Relaxed structures from a DFT study of Si at the Σ11 (113)[1-10] symmetric tilt grain boundary in fcc Cu

They can include metastable forms and reference structures, such as a clean host or a free molecule. Learned potentials proposed many of the starting structures, and made any amorphous part.

A periodic cell (Cu175Si), relaxed in r2SCAN with the first 24 atoms held:
176
Lattice="5.0567 -8.3857 0 5.0567 8.3857 0 0 0 24.0057" pbc="T T T"
Cu 5.689 -6.271 0
Cu 1.896 -2.078 0
Cu 4.424 -2.078 0
Cu 6.953 -2.078 0
Cu 3.16 2.115 0
Cu 5.689 2.115 0
Cu 8.217 2.115 0
Cu 4.424 6.308 0
Cu 3.16 -3.997 1.195
Cu 5.689 -3.997 1.195
Cu 1.896 0.196 1.195
Cu 4.425 0.196 1.195
Cu 6.953 0.196 1.195
Cu 9.481 0.196 1.195
Cu 3.16 4.389 1.195
Cu 5.689 4.389 1.195
Cu 3.16 -3.997 22.811
Cu 5.689 -3.997 22.811
Cu 1.896 0.196 22.811
Cu 4.425 0.196 22.811
Cu 6.953 0.196 22.811
Cu 9.481 0.196 22.811
Cu 3.16 4.389 22.811
Cu 5.689 4.389 22.811
Cu 4.427 -5.915 2.203
Cu 3.163 -1.722 2.202
Cu 5.691 -1.721 2.203
Cu 8.219 -1.722 2.204
Cu 1.899 2.471 2.204
Cu 4.428 2.471 2.203
Cu 6.956 2.471 2.204
Cu 5.691 6.663 2.203
Cu 4.429 -3.626 3.326
Cu 6.958 -3.625 3.327
Cu 0.637 0.568 3.327
Cu 3.166 0.568 3.325
Cu 5.695 0.569 3.327
Cu 8.222 0.569 3.328
Cu 4.43 4.76 3.325
Cu 6.958 4.76 3.326
Cu 5.697 -5.536 4.374
Cu 1.905 -1.344 4.371
Cu 4.433 -1.344 4.372
Cu 6.962 -1.343 4.375
Cu 3.169 2.849 4.373
Cu 5.697 2.85 4.375
Cu 8.226 2.851 4.376
Cu 4.434 7.042 4.373
Cu 3.171 -3.244 5.472
Cu 5.698 -3.246 5.469
Cu 1.908 0.947 5.469
Cu 4.435 0.949 5.47
Cu 6.964 0.95 5.472
Cu 9.493 0.95 5.472
Cu 3.174 5.14 5.468
Cu 5.701 5.142 5.471
Cu 4.44 -5.152 6.537
Cu 6.967 -5.154 6.532
Cu 0.647 -0.959 6.529
Cu 3.174 -0.96 6.529
Cu 5.701 -0.957 6.528
Cu 8.234 -0.956 6.529
Cu 4.435 3.232 6.535
Cu 6.966 3.236 6.531
Cu 5.704 -7.057 7.629
Cu 1.912 -2.858 7.628
Cu 4.441 -2.862 7.628
Cu 6.97 -2.853 7.606
Cu 3.177 1.326 7.627
Cu 5.706 1.331 7.626
Cu 8.232 1.333 7.628
Cu 4.441 5.523 7.626
Cu 3.175 -4.77 8.68
Cu 5.705 -4.773 8.689
Cu 1.914 -0.58 8.678
Cu 4.445 -0.589 8.676
Cu 6.97 -0.582 8.676
Cu 9.497 -0.588 8.678
Cu 3.176 3.608 8.685
Cu 5.707 3.613 8.677
Cu 4.428 -6.689 9.796
Cu 3.178 -2.487 9.803
Cu 5.709 -2.494 9.806
Cu 8.232 -2.496 9.804
Cu 1.915 1.717 9.801
Cu 4.459 1.692 9.794
Cu 6.972 1.71 9.8
Cu 5.707 5.897 9.802
Cu 4.449 -4.404 10.82
Si 6.97 -4.41 10.781
Cu 0.653 -0.209 10.807
Cu 3.178 -0.209 10.808
Cu 5.712 -0.215 10.81
Cu 8.231 -0.216 10.81
Cu 4.433 3.978 10.815
Cu 6.968 3.982 10.816
Cu 5.709 -6.313 11.998
Cu 6.977 -2.15 11.994
Cu 1.922 -2.131 12.008
Cu 4.435 -2.108 12.018
Cu 3.186 2.071 11.999
Cu 5.714 2.059 12.006
Cu 8.239 2.06 12.007
Cu 4.465 6.271 12.014
Cu 6.978 -4.401 13.142
Cu 4.43 -4.396 13.214
Cu 0.662 -0.197 13.198
Cu 3.182 -0.196 13.199
Cu 5.72 -0.213 13.198
Cu 8.24 -0.213 13.198
Cu 4.471 3.988 13.21
Cu 6.979 3.985 13.204
Cu 4.449 -6.674 14.206
Cu 3.181 -2.475 14.215
Cu 5.715 -2.484 14.213
Cu 8.239 -2.484 14.211
Cu 1.92 1.715 14.212
Cu 4.449 1.71 14.204
Cu 6.978 1.707 14.213
Cu 5.714 5.91 14.213
Cu 3.18 -4.771 15.34
Cu 5.717 -4.77 15.32
Cu 1.917 -0.575 15.334
Cu 4.447 -0.577 15.332
Cu 6.975 -0.578 15.336
Cu 9.502 -0.575 15.332
Cu 3.178 3.616 15.317
Cu 5.713 3.614 15.338
Cu 5.707 -7.05 16.38
Cu 1.915 -2.858 16.383
Cu 4.444 -2.86 16.38
Cu 6.973 -2.862 16.382
Cu 3.179 1.336 16.378
Cu 5.705 1.334 16.379
Cu 8.237 1.335 16.38
Cu 4.443 5.527 16.379
Cu 4.443 -5.15 17.475
Cu 6.969 -5.15 17.476
Cu 0.647 -0.957 17.478
Cu 3.176 -0.958 17.478
Cu 5.704 -0.96 17.477
Cu 8.233 -0.959 17.477
Cu 4.437 3.237 17.474
Cu 6.968 3.234 17.483
Cu 3.173 -3.243 18.536
Cu 5.701 -3.244 18.535
Cu 4.436 0.949 18.535
Cu 6.964 0.949 18.534
Cu 9.493 0.949 18.535
Cu 1.908 0.95 18.534
Cu 3.173 5.143 18.536
Cu 5.701 5.143 18.536
Cu 5.697 -5.536 19.632
Cu 1.905 -1.343 19.633
Cu 4.433 -1.343 19.633
Cu 6.961 -1.343 19.634
Cu 8.227 2.85 19.634
Cu 3.169 2.85 19.633
Cu 5.696 2.85 19.634
Cu 4.433 7.043 19.634
Cu 4.43 -3.625 20.68
Cu 6.958 -3.625 20.679
Cu 0.637 0.569 20.679
Cu 3.165 0.568 20.68
Cu 5.693 0.568 20.68
Cu 8.221 0.568 20.68
Cu 4.43 4.762 20.68
Cu 6.959 4.762 20.68
Cu 4.427 -5.914 21.803
Cu 3.163 -1.721 21.803
Cu 5.691 -1.722 21.803
Cu 8.219 -1.722 21.803
Cu 1.897 2.471 21.802
Cu 4.426 2.472 21.804
Cu 6.955 2.472 21.802
Cu 5.691 6.664 21.803

A periodic cell (Cu175Si), relaxed in r2SCAN with the first 24 atoms held:
176
Lattice="5.0567 -8.3857 0 5.0567 8.3857 0 0 0 24.0057" pbc="T T T"
Cu 5.689 -6.271 0
Cu 1.896 -2.078 0
Cu 4.424 -2.078 0
Cu 6.953 -2.078 0
Cu 3.16 2.115 0
Cu 5.689 2.115 0
Cu 8.217 2.115 0
Cu 4.424 6.308 0
Cu 3.16 -3.997 1.195
Cu 5.689 -3.997 1.195
Cu 1.896 0.196 1.195
Cu 4.425 0.196 1.195
Cu 6.953 0.196 1.195
Cu 9.481 0.196 1.195
Cu 3.16 4.389 1.195
Cu 5.689 4.389 1.195
Cu 3.16 -3.997 22.811
Cu 5.689 -3.997 22.811
Cu 1.896 0.196 22.811
Cu 4.425 0.196 22.811
Cu 6.953 0.196 22.811
Cu 9.481 0.196 22.811
Cu 3.16 4.389 22.811
Cu 5.689 4.389 22.811
Cu 4.426 -5.914 2.203
Cu 3.163 -1.721 2.202
Cu 5.692 -1.721 2.203
Cu 8.22 -1.722 2.203
Cu 1.898 2.471 2.203
Cu 4.427 2.471 2.202
Cu 6.955 2.471 2.201
Cu 5.692 6.664 2.203
Cu 4.429 -3.623 3.326
Cu 6.958 -3.624 3.327
Cu 0.637 0.568 3.327
Cu 3.166 0.568 3.327
Cu 5.694 0.569 3.328
Cu 8.222 0.568 3.327
Cu 4.429 4.761 3.326
Cu 6.957 4.762 3.325
Cu 5.696 -5.535 4.372
Cu 1.906 -1.342 4.372
Cu 4.433 -1.342 4.373
Cu 6.962 -1.342 4.373
Cu 3.169 2.849 4.371
Cu 5.697 2.85 4.372
Cu 8.224 2.849 4.371
Cu 4.433 7.043 4.374
Cu 3.17 -3.243 5.47
Cu 5.7 -3.243 5.472
Cu 1.906 0.95 5.471
Cu 9.492 0.95 5.472
Cu 4.435 0.951 5.474
Cu 6.964 0.951 5.474
Cu 3.173 5.142 5.471
Cu 5.7 5.142 5.47
Cu 4.437 -5.153 6.525
Cu 6.969 -5.152 6.525
Cu 0.647 -0.959 6.528
Cu 3.173 -0.957 6.528
Cu 5.703 -0.957 6.527
Cu 8.233 -0.956 6.529
Cu 4.44 3.235 6.529
Cu 6.968 3.235 6.53
Cu 5.705 -7.053 7.63
Cu 1.912 -2.859 7.629
Cu 4.439 -2.857 7.623
Cu 6.973 -2.856 7.624
Cu 3.172 1.333 7.632
Cu 5.705 1.337 7.63
Cu 8.236 1.334 7.634
Cu 4.443 5.528 7.629
Cu 3.18 -4.773 8.675
Cu 5.709 -4.762 8.657
Cu 1.916 -0.581 8.678
Cu 4.446 -0.579 8.67
Cu 6.969 -0.577 8.672
Cu 9.499 -0.579 8.679
Cu 3.179 3.612 8.673
Cu 5.708 3.619 8.676
Cu 4.447 -6.672 9.808
Cu 3.183 -2.492 9.797
Cu 5.709 -2.481 9.795
Cu 8.237 -2.49 9.799
Cu 1.912 1.71 9.806
Cu 4.442 1.709 9.799
Cu 6.973 1.711 9.8
Cu 5.71 5.912 9.806
Cu 4.451 -4.402 10.809
Cu 6.969 -4.405 10.808
Cu 0.65 -0.187 10.815
Cu 3.196 -0.228 10.803
Cu 5.708 -0.206 10.808
Cu 8.22 -0.222 10.805
Cu 4.448 3.982 10.808
Cu 6.972 3.984 10.809
Si 5.709 -6.298 12.004
Cu 1.922 -2.125 12.005
Cu 4.454 -2.132 12.004
Cu 6.976 -2.133 12.003
Cu 3.168 2.059 12.003
Cu 5.715 2.063 12.004
Cu 8.259 2.062 12.004
Cu 4.451 6.259 12.004
Cu 4.453 -4.402 13.198
Cu 6.973 -4.403 13.196
Cu 0.661 -0.185 13.191
Cu 3.206 -0.225 13.202
Cu 5.718 -0.206 13.198
Cu 8.23 -0.224 13.203
Cu 4.45 3.983 13.198
Cu 6.973 3.984 13.2
Cu 4.452 -6.673 14.202
Cu 3.186 -2.491 14.21
Cu 5.713 -2.481 14.211
Cu 8.24 -2.49 14.209
Cu 1.918 1.712 14.199
Cu 4.448 1.709 14.207
Cu 6.978 1.711 14.208
Cu 5.712 5.914 14.202
Cu 3.183 -4.773 15.334
Cu 5.712 -4.761 15.35
Cu 1.922 -0.58 15.328
Cu 4.451 -0.578 15.336
Cu 6.975 -0.577 15.336
Cu 9.505 -0.578 15.33
Cu 3.182 3.614 15.332
Cu 5.71 3.619 15.331
Cu 5.71 -7.052 16.377
Cu 1.915 -2.858 16.378
Cu 4.441 -2.857 16.382
Cu 6.976 -2.855 16.383
Cu 3.177 1.335 16.373
Cu 5.708 1.337 16.377
Cu 8.24 1.334 16.374
Cu 4.446 5.529 16.378
Cu 4.44 -5.153 17.481
Cu 6.972 -5.152 17.482
Cu 0.649 -0.958 17.478
Cu 3.176 -0.957 17.478
Cu 5.705 -0.956 17.48
Cu 8.235 -0.956 17.479
Cu 4.442 3.236 17.477
Cu 6.97 3.236 17.478
Cu 3.173 -3.243 18.535
Cu 5.702 -3.243 18.533
Cu 9.495 0.95 18.534
Cu 1.909 0.951 18.535
Cu 4.437 0.951 18.532
Cu 6.966 0.951 18.532
Cu 3.175 5.143 18.535
Cu 5.702 5.143 18.535
Cu 5.699 -5.536 19.635
Cu 1.906 -1.343 19.634
Cu 4.433 -1.343 19.635
Cu 6.962 -1.343 19.635
Cu 8.227 2.85 19.635
Cu 3.172 2.85 19.635
Cu 5.699 2.851 19.633
Cu 4.433 7.043 19.634
Cu 4.431 -3.624 20.679
Cu 6.959 -3.624 20.679
Cu 0.637 0.568 20.679
Cu 3.166 0.569 20.68
Cu 5.694 0.569 20.678
Cu 8.223 0.569 20.679
Cu 4.431 4.762 20.68
Cu 6.959 4.761 20.68
Cu 4.427 -5.914 21.803
Cu 3.162 -1.722 21.804
Cu 5.691 -1.722 21.804
Cu 8.219 -1.721 21.804
Cu 1.899 2.471 21.803
Cu 4.428 2.472 21.804
Cu 6.956 2.472 21.803
Cu 5.69 6.664 21.802

A periodic cell (Cu175Si), relaxed in r2SCAN with the first 24 atoms held:
176
Lattice="5.0567 -8.3857 0 5.0567 8.3857 0 0 0 24.0057" pbc="T T T"
Cu 5.689 -6.271 0
Cu 1.896 -2.078 0
Cu 4.424 -2.078 0
Cu 6.953 -2.078 0
Cu 3.16 2.115 0
Cu 5.689 2.115 0
Cu 8.217 2.115 0
Cu 4.424 6.308 0
Cu 3.16 -3.997 1.195
Cu 5.689 -3.997 1.195
Cu 1.896 0.196 1.195
Cu 4.425 0.196 1.195
Cu 6.953 0.196 1.195
Cu 9.481 0.196 1.195
Cu 3.16 4.389 1.195
Cu 5.689 4.389 1.195
Cu 3.16 -3.997 22.811
Cu 5.689 -3.997 22.811
Cu 1.896 0.196 22.811
Cu 4.425 0.196 22.811
Cu 6.953 0.196 22.811
Cu 9.481 0.196 22.811
Cu 3.16 4.389 22.811
Cu 5.689 4.389 22.811
Cu 4.426 -5.915 2.202
Cu 3.164 -1.721 2.202
Cu 5.692 -1.72 2.203
Cu 8.22 -1.721 2.203
Cu 1.899 2.472 2.203
Cu 4.428 2.471 2.201
Cu 6.955 2.471 2.203
Cu 5.691 6.664 2.203
Cu 4.43 -3.623 3.326
Cu 6.959 -3.623 3.328
Cu 0.637 0.569 3.328
Cu 3.165 0.569 3.327
Cu 5.693 0.57 3.328
Cu 8.223 0.57 3.329
Cu 4.431 4.762 3.326
Cu 6.959 4.761 3.326
Cu 5.696 -5.536 4.37
Cu 1.906 -1.343 4.37
Cu 4.433 -1.341 4.371
Cu 6.962 -1.34 4.371
Cu 3.171 2.85 4.37
Cu 5.697 2.852 4.372
Cu 8.227 2.852 4.373
Cu 4.434 7.045 4.373
Cu 3.171 -3.241 5.471
Cu 5.699 -3.239 5.471
Cu 1.907 0.949 5.474
Cu 4.432 0.95 5.476
Cu 6.963 0.954 5.472
Cu 9.495 0.952 5.478
Cu 3.174 5.148 5.471
Cu 5.701 5.145 5.471
Cu 4.439 -5.15 6.531
Cu 6.968 -5.141 6.51
Cu 0.645 -0.958 6.532
Cu 3.175 -0.96 6.53
Cu 5.705 -0.957 6.526
Cu 8.229 -0.954 6.528
Cu 4.438 3.235 6.529
Cu 6.967 3.239 6.527
Cu 5.707 -7.049 7.641
Cu 1.912 -2.857 7.63
Cu 4.443 -2.867 7.629
Cu 6.968 -2.857 7.63
Cu 3.17 1.333 7.637
Cu 5.702 1.335 7.628
Cu 8.232 1.338 7.63
Cu 4.437 5.52 7.631
Cu 3.176 -4.771 8.675
Cu 5.71 -4.776 8.681
Cu 1.912 -0.573 8.675
Cu 4.455 -0.595 8.669
Cu 6.969 -0.574 8.676
Cu 9.483 -0.589 8.671
Cu 3.171 3.606 8.68
Cu 5.704 3.612 8.674
Cu 4.448 -6.669 9.802
Cu 3.175 -2.477 9.798
Cu 5.71 -2.485 9.803
Cu 8.23 -2.486 9.803
Si 1.911 1.708 9.811
Cu 4.432 1.712 9.799
Cu 6.969 1.711 9.8
Cu 5.709 5.909 9.798
Cu 4.422 -4.381 10.818
Cu 6.97 -4.42 10.81
Cu 0.65 -0.196 10.804
Cu 3.171 -0.198 10.804
Cu 5.705 -0.206 10.809
Cu 8.232 -0.206 10.81
Cu 4.46 4 10.814
Cu 6.97 3.982 10.806
Cu 5.712 -6.316 12.002
Cu 1.92 -2.126 12.001
Cu 4.447 -2.117 12.004
Cu 6.976 -2.134 12.003
Cu 3.183 2.068 11.999
Cu 5.713 2.063 12.002
Cu 8.241 2.064 12.005
Cu 4.45 6.266 12.003
Cu 4.454 -4.398 13.201
Cu 6.98 -4.397 13.205
Cu 0.658 -0.211 13.202
Cu 3.189 -0.211 13.201
Cu 5.718 -0.207 13.197
Cu 8.244 -0.206 13.198
Cu 4.449 3.985 13.198
Cu 6.979 3.985 13.196
Cu 4.452 -6.674 14.205
Cu 3.184 -2.485 14.208
Cu 5.712 -2.481 14.21
Cu 8.243 -2.481 14.21
Cu 1.922 1.711 14.21
Cu 4.447 1.71 14.203
Cu 6.977 1.711 14.207
Cu 5.713 5.901 14.207
Cu 3.182 -4.773 15.331
Cu 5.711 -4.772 15.334
Cu 1.919 -0.58 15.332
Cu 4.448 -0.579 15.332
Cu 6.976 -0.577 15.331
Cu 9.503 -0.578 15.333
Cu 3.185 3.614 15.334
Cu 5.711 3.613 15.33
Cu 5.708 -7.053 16.379
Cu 1.915 -2.861 16.378
Cu 4.442 -2.861 16.378
Cu 6.972 -2.861 16.376
Cu 3.18 1.333 16.378
Cu 5.707 1.333 16.376
Cu 8.237 1.333 16.376
Cu 4.445 5.527 16.379
Cu 4.44 -5.153 17.478
Cu 6.97 -5.152 17.477
Cu 0.647 -0.959 17.478
Cu 3.176 -0.96 17.477
Cu 5.705 -0.96 17.477
Cu 8.232 -0.96 17.477
Cu 4.442 3.234 17.478
Cu 6.969 3.233 17.477
Cu 3.172 -3.245 18.534
Cu 5.7 -3.245 18.533
Cu 1.908 0.948 18.534
Cu 4.437 0.949 18.534
Cu 6.965 0.949 18.532
Cu 9.493 0.948 18.533
Cu 3.172 5.142 18.533
Cu 5.702 5.141 18.535
Cu 5.698 -5.537 19.633
Cu 1.905 -1.344 19.633
Cu 4.433 -1.343 19.634
Cu 6.961 -1.344 19.634
Cu 3.17 2.849 19.633
Cu 5.699 2.85 19.634
Cu 8.226 2.849 19.633
Cu 4.433 7.042 19.633
Cu 4.43 -3.625 20.679
Cu 6.958 -3.625 20.679
Cu 0.637 0.568 20.679
Cu 3.165 0.568 20.68
Cu 5.694 0.569 20.68
Cu 8.221 0.568 20.679
Cu 4.429 4.761 20.679
Cu 6.958 4.76 20.68
Cu 4.427 -5.915 21.802
Cu 3.162 -1.721 21.803
Cu 5.69 -1.722 21.803
Cu 8.219 -1.722 21.803
Cu 1.899 2.471 21.803
Cu 4.427 2.471 21.803
Cu 6.956 2.471 21.803
Cu 5.691 6.664 21.802

A periodic cell (Cu175Si), relaxed in r2SCAN with the first 24 atoms held:
176
Lattice="5.0567 -8.3857 0 5.0567 8.3857 0 0 0 24.0057" pbc="T T T"
Cu 5.689 -6.271 0
Cu 1.896 -2.078 0
Cu 4.424 -2.078 0
Cu 6.953 -2.078 0
Cu 3.16 2.115 0
Cu 5.689 2.115 0
Cu 8.217 2.115 0
Cu 4.424 6.308 0
Cu 3.16 -3.997 1.195
Cu 5.689 -3.997 1.195
Cu 1.896 0.196 1.195
Cu 4.425 0.196 1.195
Cu 6.953 0.196 1.195
Cu 9.481 0.196 1.195
Cu 3.16 4.389 1.195
Cu 5.689 4.389 1.195
Cu 3.16 -3.997 22.811
Cu 5.689 -3.997 22.811
Cu 1.896 0.196 22.811
Cu 4.425 0.196 22.811
Cu 6.953 0.196 22.811
Cu 9.481 0.196 22.811
Cu 3.16 4.389 22.811
Cu 5.689 4.389 22.811
Cu 4.427 -5.913 2.205
Cu 3.164 -1.722 2.202
Cu 5.692 -1.721 2.202
Cu 8.22 -1.721 2.204
Cu 1.899 2.472 2.204
Cu 4.427 2.472 2.203
Cu 6.955 2.473 2.204
Cu 5.692 6.665 2.202
Cu 4.43 -3.622 3.327
Cu 6.957 -3.624 3.325
Cu 0.638 0.572 3.327
Cu 3.166 0.569 3.325
Cu 5.693 0.571 3.325
Cu 8.222 0.572 3.325
Cu 4.432 4.762 3.325
Cu 6.959 4.764 3.326
Cu 5.699 -5.533 4.379
Cu 1.905 -1.339 4.373
Cu 4.433 -1.34 4.372
Cu 6.96 -1.338 4.372
Cu 3.168 2.85 4.375
Cu 5.693 2.852 4.377
Cu 8.224 2.855 4.374
Cu 4.435 7.049 4.372
Cu 3.17 -3.237 5.47
Cu 5.699 -3.242 5.473
Cu 4.435 0.949 5.472
Cu 1.906 0.952 5.474
Cu 6.965 0.951 5.469
Cu 9.489 0.954 5.47
Cu 5.699 5.143 5.471
Cu 3.172 5.154 5.454
Cu 4.436 -5.146 6.531
Cu 6.968 -5.146 6.541
Cu 0.641 -0.963 6.531
Cu 3.173 -0.953 6.532
Cu 5.703 -0.965 6.53
Cu 8.229 -0.955 6.532
Cu 4.431 3.237 6.538
Cu 6.964 3.238 6.529
Cu 5.685 -7.062 7.624
Cu 1.909 -2.861 7.629
Cu 4.437 -2.859 7.629
Cu 6.971 -2.865 7.635
Cu 3.173 1.347 7.634
Cu 5.717 1.317 7.621
Cu 8.229 1.338 7.629
Cu 4.432 5.518 7.634
Cu 3.173 -4.771 8.678
Cu 5.708 -4.77 8.678
Cu 1.912 -0.576 8.674
Cu 4.435 -0.577 8.675
Cu 6.968 -0.581 8.679
Cu 9.492 -0.581 8.678
Si 3.173 3.616 8.68
Cu 5.695 3.611 8.674
Cu 4.437 -6.674 9.802
Cu 3.175 -2.487 9.801
Cu 5.688 -2.466 9.81
Cu 8.231 -2.485 9.797
Cu 1.913 1.715 9.797
Cu 4.434 1.713 9.796
Cu 6.967 1.711 9.801
Cu 5.719 5.915 9.806
Cu 4.437 -4.403 10.812
Cu 6.97 -4.4 10.801
Cu 0.647 -0.2 10.809
Cu 3.173 -0.212 10.809
Cu 5.699 -0.198 10.811
Cu 8.229 -0.211 10.809
Cu 4.432 3.983 10.797
Cu 6.962 3.982 10.809
Cu 5.711 -6.318 12.004
Cu 1.92 -2.13 12.007
Cu 4.445 -2.127 12.009
Cu 6.974 -2.125 12.004
Cu 3.181 2.055 12.021
Cu 5.71 2.067 12.003
Cu 8.239 2.061 12.007
Cu 4.446 6.259 12.001
Cu 4.451 -4.402 13.2
Cu 6.981 -4.399 13.192
Cu 0.658 -0.208 13.198
Cu 3.185 -0.212 13.201
Cu 5.715 -0.208 13.2
Cu 8.243 -0.208 13.199
Cu 4.451 3.985 13.19
Cu 6.981 3.983 13.198
Cu 4.448 -6.676 14.209
Cu 3.183 -2.485 14.211
Cu 5.713 -2.484 14.209
Cu 8.242 -2.483 14.208
Cu 1.918 1.709 14.211
Cu 4.449 1.709 14.21
Cu 6.975 1.709 14.208
Cu 5.712 5.902 14.207
Cu 3.182 -4.774 15.332
Cu 5.711 -4.773 15.33
Cu 1.916 -0.58 15.332
Cu 4.445 -0.581 15.332
Cu 6.974 -0.581 15.331
Cu 9.502 -0.58 15.331
Cu 3.183 3.614 15.328
Cu 5.71 3.613 15.328
Cu 5.706 -7.054 16.379
Cu 1.914 -2.861 16.378
Cu 4.442 -2.862 16.378
Cu 6.971 -2.862 16.377
Cu 3.178 1.332 16.378
Cu 5.706 1.331 16.378
Cu 8.234 1.331 16.376
Cu 4.443 5.525 16.377
Cu 4.439 -5.154 17.477
Cu 6.967 -5.153 17.476
Cu 0.646 -0.96 17.477
Cu 3.175 -0.961 17.477
Cu 5.703 -0.961 17.477
Cu 8.231 -0.961 17.477
Cu 4.439 3.233 17.476
Cu 6.967 3.233 17.477
Cu 3.172 -3.245 18.534
Cu 5.7 -3.246 18.533
Cu 1.907 0.948 18.534
Cu 4.436 0.948 18.534
Cu 6.963 0.948 18.534
Cu 9.491 0.948 18.534
Cu 3.172 5.14 18.533
Cu 5.7 5.141 18.535
Cu 5.696 -5.537 19.633
Cu 1.904 -1.344 19.633
Cu 4.433 -1.344 19.633
Cu 6.961 -1.344 19.633
Cu 3.168 2.849 19.633
Cu 5.696 2.849 19.634
Cu 8.225 2.849 19.633
Cu 4.432 7.041 19.633
Cu 4.43 -3.625 20.679
Cu 6.958 -3.625 20.679
Cu 0.636 0.568 20.679
Cu 3.165 0.568 20.68
Cu 5.693 0.568 20.679
Cu 8.221 0.568 20.679
Cu 4.429 4.76 20.68
Cu 6.958 4.761 20.68
Cu 4.425 -5.915 21.803
Cu 3.162 -1.722 21.802
Cu 5.691 -1.721 21.803
Cu 8.219 -1.722 21.803
Cu 1.898 2.471 21.803
Cu 4.426 2.471 21.803
Cu 6.955 2.471 21.803
Cu 5.691 6.664 21.803
